Relaxed structures: F-43m CdS(110) on R-3m NaInS2(10-14)

4 cells of CdS(110) on 3 of NaInS2(10-14), with [1-10] along [20-2-1]; the film is strained by −2.6% and −4.7% in the plane and +3.8% along its normal. The learned potential PET-MAD placed the film on the substrate, for up to three pairs of terminations. DFT then relaxed up to 6 Å on each side of the interface, with the rest of the substrate held and the rest of the film rigid, and the same atoms of each slab alone.

The interface (44 Cd, 21 In, 21 Na and 86 S atoms), relaxed in r2SCAN+rVV10:
172
Lattice="0 7.9018 0 -11.4229 0 0 0 0 56" pbc="T T F"
S -9.515 6.941 7.526
S -5.707 6.941 7.526
S -1.899 6.941 7.526
Na -11.42 4.764 7.686
Na -7.612 4.764 7.686
Na -3.805 4.764 7.686
S -9.521 2.556 7.824
S -5.713 2.556 7.824
S -1.905 2.556 7.824
In -11.42 0.693 7.961
In -7.612 0.693 7.961
In -3.805 0.693 7.961
Na -9.519 6.601 10.434
Na -5.711 6.601 10.434
Na -1.904 6.601 10.434
S -7.615 0.837 10.497
S -3.807 0.837 10.497
S 0 0.837 10.497
In -9.519 2.686 10.474
In -5.711 2.686 10.474
In -1.904 2.686 10.474
S -7.615 4.488 10.566
S -3.808 4.488 10.566
S 0 4.488 10.566
S -9.519 2.686 13.133
S -5.711 2.686 13.133
S -1.904 2.686 13.133
Na -7.615 0.563 13.232
Na -3.808 0.563 13.232
Na 0 0.563 13.232
In -7.615 4.514 13.232
In -3.808 4.514 13.232
In 0 4.514 13.232
S -9.519 6.342 13.331
S -5.711 6.342 13.331
S -1.904 6.342 13.331
S -7.615 4.521 15.873
S -3.808 4.521 15.873
S 0 4.521 15.873
Na -9.519 2.398 15.972
Na -5.711 2.398 15.972
Na -1.904 2.398 15.972
In -9.519 6.348 15.972
In -5.711 6.348 15.972
In -1.904 6.348 15.972
S -7.615 0.275 16.07
S -3.808 0.275 16.07
S 0 0.275 16.07
S -9.519 6.355 18.613
S -5.711 6.355 18.613
S -1.904 6.355 18.613
In -7.615 0.281 18.712
In -3.808 0.281 18.712
In 0 0.281 18.712
Na -7.615 4.232 18.712
Na -3.808 4.232 18.712
Na 0 4.232 18.712
S -9.519 2.109 18.81
S -5.711 2.109 18.81
S -1.904 2.109 18.81
S -3.792 0.29 21.336
S -11.407 0.311 21.409
S -7.646 0.295 21.355
In -5.721 2.115 21.443
S -3.757 3.939 21.36
Na -5.719 6.065 21.434
In -9.514 2.135 21.48
In -1.901 2.098 21.455
Na -1.886 6.083 21.471
S -7.662 3.931 21.562
Na -9.525 6.054 21.562
S -11.42 3.903 21.686
In -3.854 4.068 23.871
S -5.649 2.177 24.004
Na -7.514 0.002 24.138
Na -3.9 0.018 24.24
S -2.032 2.21 24.195
In -7.491 4.036 24.242
S -5.628 5.78 24.17
Na -11.391 0.032 24.288
S -2 5.789 24.282
S -9.495 2.19 24.353
In -11.421 4.006 24.386
S -9.502 5.775 24.479
S -7.031 0.012 26.77
S -7.244 3.927 26.847
S -0.561 0.014 26.939
Cd -2.079 5.943 26.914
Cd -8.676 1.864 26.952
Cd -2.055 1.972 26.974
S -0.535 3.948 26.953
Cd -8.658 6.029 26.959
Cd -5.483 3.954 28.634
S -3.888 1.976 28.688
S -3.877 5.921 28.679
Cd -5.507 7.895 28.711
S -9.626 5.983 29.248
S -9.632 1.92 29.252
Cd -11.021 3.955 29.319
Cd -11.218 7.901 29.309
Cd -2.779 1.985 30.986
S -6.558 3.938 30.985
Cd -2.784 5.893 30.981
S -6.572 7.888 31.025
Cd -8.096 1.967 31.217
S -1.207 3.941 31.193
Cd -8.097 5.906 31.22
S -1.274 7.888 31.26
S -9.6 1.961 33.249
S -3.888 1.961 33.249
S -9.6 5.912 33.249
S -3.888 5.912 33.249
Cd -11.146 3.936 33.25
Cd -5.435 3.936 33.25
Cd -11.146 7.886 33.25
Cd -5.435 7.886 33.25
Cd -8.29 1.96 35.402
Cd -2.579 1.96 35.402
S -6.744 3.937 35.401
S -1.032 3.937 35.401
Cd -8.29 5.911 35.402
Cd -2.579 5.911 35.402
S -6.744 7.888 35.401
S -1.032 7.888 35.401
S -9.6 1.961 37.552
S -3.888 1.961 37.552
Cd -11.146 3.936 37.553
Cd -5.435 3.936 37.553
S -9.6 5.912 37.552
S -3.888 5.912 37.552
Cd -11.146 7.886 37.553
Cd -5.435 7.886 37.553
Cd -8.29 1.96 39.705
Cd -2.579 1.96 39.705
S -6.744 3.937 39.703
S -1.032 3.937 39.703
Cd -8.29 5.911 39.705
Cd -2.579 5.911 39.705
S -6.744 7.888 39.703
S -1.032 7.888 39.703
S -9.6 1.961 41.855
S -3.888 1.961 41.855
Cd -11.146 3.936 41.856
Cd -5.435 3.936 41.856
S -9.6 5.912 41.855
S -3.888 5.912 41.855
Cd -11.146 7.886 41.856
Cd -5.435 7.886 41.856
Cd -8.239 1.969 43.948
Cd -2.528 1.969 43.948
Cd -8.239 5.92 43.948
Cd -2.528 5.92 43.948
S -6.693 3.946 44.043
S -0.981 3.946 44.043
S -6.693 7.897 44.043
S -0.981 7.897 44.043
S -9.601 1.981 46.065
S -3.89 1.981 46.065
S -9.601 5.932 46.065
S -3.89 5.932 46.065
Cd -11.144 0.005 46.278
Cd -5.432 0.005 46.278
Cd -11.144 3.956 46.278
Cd -5.432 3.956 46.278
Cd -7.852 1.984 47.786
Cd -2.141 1.984 47.786
Cd -7.852 5.934 47.786
Cd -2.141 5.934 47.786
S -6.599 0.007 48.484
S -0.887 0.007 48.484
S -6.599 3.958 48.484
S -0.887 3.958 48.484

The strained slab of F-43m CdS(110) alone (44 Cd and 44 S atoms), relaxed in r2SCAN+rVV10:
88
Lattice="0 7.9018 0 -11.4229 0 0 0 0 35.84" pbc="T T F"
S -6.588 3.941 6.988
S -0.876 3.941 6.988
S -6.588 7.891 6.988
S -0.876 7.892 6.988
Cd -7.841 1.966 7.686
Cd -2.13 1.966 7.686
Cd -7.841 5.917 7.686
Cd -2.13 5.917 7.686
Cd -11.133 3.938 9.195
Cd -5.422 3.938 9.195
Cd -11.133 7.889 9.195
Cd -5.422 7.889 9.195
S -9.591 1.963 9.408
S -3.879 1.963 9.408
S -9.591 5.914 9.408
S -3.879 5.914 9.408
S -6.682 3.928 11.43
S -0.97 3.928 11.43
S -6.682 7.879 11.43
S -0.97 7.879 11.43
Cd -8.228 1.951 11.523
Cd -2.516 1.951 11.523
Cd -8.228 5.902 11.523
Cd -2.516 5.902 11.523
S -9.589 1.943 13.617
S -3.877 1.943 13.617
Cd -11.135 3.918 13.618
Cd -5.424 3.918 13.618
S -9.589 5.894 13.617
S -3.877 5.894 13.617
Cd -11.135 7.869 13.618
Cd -5.424 7.869 13.618
Cd -8.28 1.942 15.769
Cd -2.568 1.942 15.769
S -6.733 3.919 15.768
S -1.022 3.919 15.768
Cd -8.28 5.893 15.769
Cd -2.568 5.893 15.769
S -6.733 7.87 15.768
S -1.022 7.87 15.768
S -9.589 1.943 17.919
S -3.877 1.943 17.919
Cd -11.135 3.918 17.92
Cd -5.424 3.918 17.92
S -9.589 5.894 17.919
S -3.877 5.894 17.919
Cd -11.135 7.869 17.92
Cd -5.424 7.869 17.92
Cd -8.28 1.942 20.072
Cd -2.568 1.942 20.072
S -6.733 3.919 20.071
S -1.022 3.919 20.071
Cd -8.28 5.893 20.072
Cd -2.568 5.893 20.072
S -6.733 7.87 20.071
S -1.022 7.87 20.071
S -9.589 1.943 22.222
S -3.877 1.943 22.222
Cd -11.135 3.918 22.223
Cd -5.424 3.918 22.223
S -9.589 5.894 22.222
S -3.877 5.894 22.222
Cd -11.135 7.869 22.223
Cd -5.424 7.869 22.223
Cd -8.228 1.951 24.315
Cd -2.517 1.951 24.315
Cd -8.228 5.902 24.315
Cd -2.517 5.902 24.315
S -6.682 3.928 24.411
S -0.971 3.928 24.411
S -6.682 7.879 24.411
S -0.971 7.879 24.411
S -9.59 1.963 26.432
S -3.879 1.963 26.432
S -9.59 5.914 26.432
S -3.879 5.914 26.432
Cd -11.133 3.938 26.645
Cd -5.421 3.938 26.645
Cd -11.133 7.889 26.645
Cd -5.421 7.889 26.645
Cd -7.841 1.966 28.154
Cd -2.13 1.966 28.154
Cd -7.841 5.917 28.154
Cd -2.13 5.917 28.154
S -6.588 3.941 28.852
S -0.876 3.941 28.852
S -6.588 7.891 28.852
S -0.876 7.891 28.852
